Relaxed surfaces of ZnBe2Te3 (P63mc)

Miller indices refer to the conventional cell with roughly a = 4.1 Å, c = 20.1 Å. A slab's termination, or an adsorbate's site, needn't be the most stable one. Unless it was free, the lattice is the bulk crystal's, which may come from another functional.

A (11-20) slab (20 Be, 30 Te and 10 Zn atoms), relaxed in r2SCAN:
60
Lattice="7.113 0 0 0 20.2061 0 0 0 22.4734" pbc="T T F"
Te 4.582 9.017 6.733
Te 2.531 19.12 6.733
Te 0.007 2.625 7.13
Te 2.319 5.857 7.107
Te 7.106 12.728 7.13
Te 4.794 15.96 7.107
Zn 0.452 0.135 7.538
Zn 6.661 10.238 7.538
Be 2.088 3.601 7.732
Be 4.422 6.83 7.658
Be 5.025 13.704 7.732
Be 2.691 16.933 7.658
Zn 3.619 9.96 9.002
Zn 3.494 20.063 9.002
Te 1.176 9.029 9.12
Te 5.937 19.132 9.12
Te 3.598 2.515 9.219
Be 5.961 3.328 9.177
Te 5.929 5.805 9.218
Be 1.187 6.586 9.171
Te 3.515 12.618 9.219
Be 1.152 13.431 9.177
Te 1.184 15.908 9.218
Be 5.926 16.689 9.171
Te 0.005 2.566 11.237
Be 2.381 3.326 11.237
Te 2.358 5.802 11.237
Be 4.73 6.596 11.237
Te 4.709 9.043 11.237
Zn 0.027 10.019 11.237
Te 7.108 12.669 11.237
Be 4.732 13.429 11.237
Te 4.755 15.905 11.237
Be 2.383 16.699 11.237
Te 2.404 19.146 11.237
Zn 7.086 20.122 11.237
Te 3.598 2.515 13.254
Be 5.961 3.328 13.296
Te 5.929 5.805 13.255
Be 1.187 6.586 13.302
Te 3.515 12.618 13.254
Be 1.152 13.431 13.296
Te 1.184 15.908 13.255
Be 5.926 16.689 13.302
Te 1.176 9.029 13.353
Te 5.937 19.132 13.353
Zn 3.619 9.96 13.471
Zn 3.494 20.063 13.471
Be 2.088 3.601 14.742
Be 5.025 13.704 14.742
Be 4.422 6.83 14.815
Be 2.691 16.933 14.815
Zn 0.452 0.135 14.935
Zn 6.661 10.238 14.935
Te 0.007 2.625 15.343
Te 7.106 12.728 15.343
Te 2.319 5.857 15.366
Te 4.794 15.96 15.366
Te 4.582 9.017 15.74
Te 2.531 19.12 15.74

A (21-30) slab (32 Be, 48 Te and 16 Zn atoms), relaxed in r2SCAN:
96
Lattice="10.8653 0 0 0 20.2061 0 0 0 25.0139" pbc="T T F"
Te 10.843 2.636 7.152
Te 2.59 19.124 7.241
Te 2.269 5.862 7.525
Te 4.597 9.001 7.566
Zn 0.439 0.203 7.654
Te 4.721 15.955 8.046
Be 1.914 3.623 8.1
Be 2.593 16.973 8.2
Te 6.969 2.682 8.386
Be 4.236 6.811 8.439
Te 6.957 12.714 8.514
Be 4.815 13.706 8.729
Te 9.311 19.087 8.72
Te 9.27 5.836 8.836
Zn 6.463 10.196 8.794
Zn 7.128 0.258 8.95
Be 9.278 3.427 8.933
Te 0.615 9.105 8.944
Be 0.658 6.673 9.267
Te 0.793 15.919 9.427
Zn 3.006 9.772 9.53
Be 9.47 16.893 9.538
Zn 3.081 20.094 9.662
Te 3.134 2.534 9.849
Te 3.087 12.554 9.891
Be 0.973 13.614 10
Be 5.484 3.344 10.206
Te 5.442 5.808 10.265
Be 5.417 16.682 10.297
Te 5.429 19.121 10.286
Be 7.82 6.557 10.611
Te 7.809 9.017 10.629
Be 7.727 13.411 10.731
Te 7.744 15.889 10.8
Zn 10.24 9.956 10.997
Te 10.082 2.547 11.14
Te 10.067 12.636 11.214
Zn 10.067 20.119 11.177
Te 1.526 5.824 11.542
Be 1.533 3.354 11.58
Te 1.575 19.141 11.609
Be 1.591 16.714 11.762
Be 3.852 6.586 11.992
Te 3.854 9.028 11.951
Be 3.892 13.424 12.135
Te 3.902 15.895 12.111
Zn 6.231 10.013 12.425
Te 6.2 2.56 12.465
Te 6.218 12.663 12.549
Zn 6.186 20.116 12.589
Be 8.526 3.321 12.879
Te 8.516 5.792 12.903
Be 8.566 16.689 13.022
Te 8.564 19.131 13.062
Be 10.826 6.611 13.252
Te 10.843 9.038 13.404
Be 0.019 13.457 13.434
Te 0.026 15.927 13.471
Te 2.351 2.533 13.799
Zn 2.351 10.016 13.837
Te 2.335 12.65 13.874
Zn 2.177 20.059 14.017
Te 4.673 5.786 14.214
Be 4.69 3.307 14.283
Be 4.598 16.66 14.403
Te 4.608 19.12 14.385
Be 7 6.579 14.717
Te 6.989 9.018 14.728
Te 6.976 15.911 14.749
Be 6.933 13.447 14.808
Be 0.579 3.511 15.014
Te 9.331 2.451 15.123
Te 9.284 12.637 15.165
Zn 9.337 9.991 15.352
Be 2.947 6.79 15.476
Zn 9.411 19.875 15.484
Te 0.759 5.816 15.587
Be 0.894 16.776 15.746
Zn 5.29 10.361 16.064
Be 3.139 13.53 16.081
Te 0.937 19.209 16.07
Zn 5.955 0.093 16.22
Te 3.147 15.939 16.178
Be 7.602 3.603 16.285
Te 3.107 8.984 16.293
Te 5.46 2.611 16.499
Te 5.449 12.785 16.628
Be 8.181 16.914 16.575
Be 9.824 6.87 16.814
Be 10.504 13.726 16.914
Te 7.697 5.852 16.968
Zn 1.113 10.306 17.36
Te 7.82 19.104 17.448
Te 10.148 15.965 17.489
Te 9.827 9.02 17.773
Te 1.574 12.739 17.861

A (11-21) slab (24 Be, 36 Te and 12 Zn atoms), relaxed in r2SCAN with the first 28 atoms held:
72
Lattice="7.113 0 0 3.5565 20.3102 0 0 0 26.251" pbc="T T F"
Te 4.742 8.605 10.846
Zn 7.113 9.622 10.95
Te 7.113 12.24 11.216
Be 4.742 13.015 11.294
Te 4.742 15.452 11.542
Be 9.484 16.23 11.621
Te 9.484 18.656 11.868
Zn 7.113 19.673 11.971
Te 3.557 1.981 12.237
Be 5.928 2.756 12.316
Te 5.928 5.193 12.564
Be 1.186 5.971 12.643
Te 8.299 8.397 12.889
Zn 3.557 9.414 12.992
Te 3.557 12.032 13.258
Be 8.299 12.808 13.337
Te 8.299 15.245 13.585
Be 5.928 16.022 13.664
Te 5.928 18.449 13.911
Zn 3.557 19.466 14.014
Te 7.113 1.773 14.28
Be 2.371 2.549 14.359
Te 2.371 4.986 14.606
Be 4.742 5.763 14.685
Te 4.742 8.19 14.932
Zn 7.113 9.207 15.035
Te 7.113 11.824 15.301
Be 4.742 12.6 15.38
Te 7.13 12.6 7.185
Te 9.627 19.103 7.378
Te 4.784 15.908 7.474
Be 5.164 13.575 7.821
Be 9.796 16.822 8.092
Te 3.548 2.441 8.172
Zn 7.548 20.222 8.306
Te 5.874 5.657 8.496
Te 8.083 8.846 8.542
Be 5.626 3.348 8.876
Be 7.974 6.58 9.162
Te 3.496 12.453 9.236
Be 8.221 13.232 9.156
Zn 3.156 9.892 9.261
Te 8.28 15.687 9.562
Be 5.923 16.454 9.557
Zn 10.576 19.785 9.725
Te 5.917 18.892 9.787
Te 7.137 2.111 10.247
Be 2.382 2.927 10.264
Te 2.38 5.379 10.582
Be 4.739 6.183 10.597
Te 4.738 15.052 15.601
Be 9.474 15.813 15.702
Te 9.48 18.237 16.005
Zn 7.02 19.106 16.21
Te 3.589 1.487 16.268
Be 5.951 2.281 16.404
Te 5.917 4.785 16.638
Be 1.211 5.524 16.704
Be 8.656 12.671 16.899
Te 8.44 7.988 16.955
Zn 3.737 9.14 17.188
Be 6.255 15.876 17.264
Te 3.667 11.718 17.435
Te 8.377 14.869 17.711
Zn 3.995 19.223 17.715
Be 2.062 2.374 17.851
Be 4.345 5.605 18.27
Te 7.102 1.364 18.371
Te 6.092 17.963 18.408
Zn 6.671 7.989 18.637
Te 2.266 4.572 18.713
Te 4.414 7.704 19.472
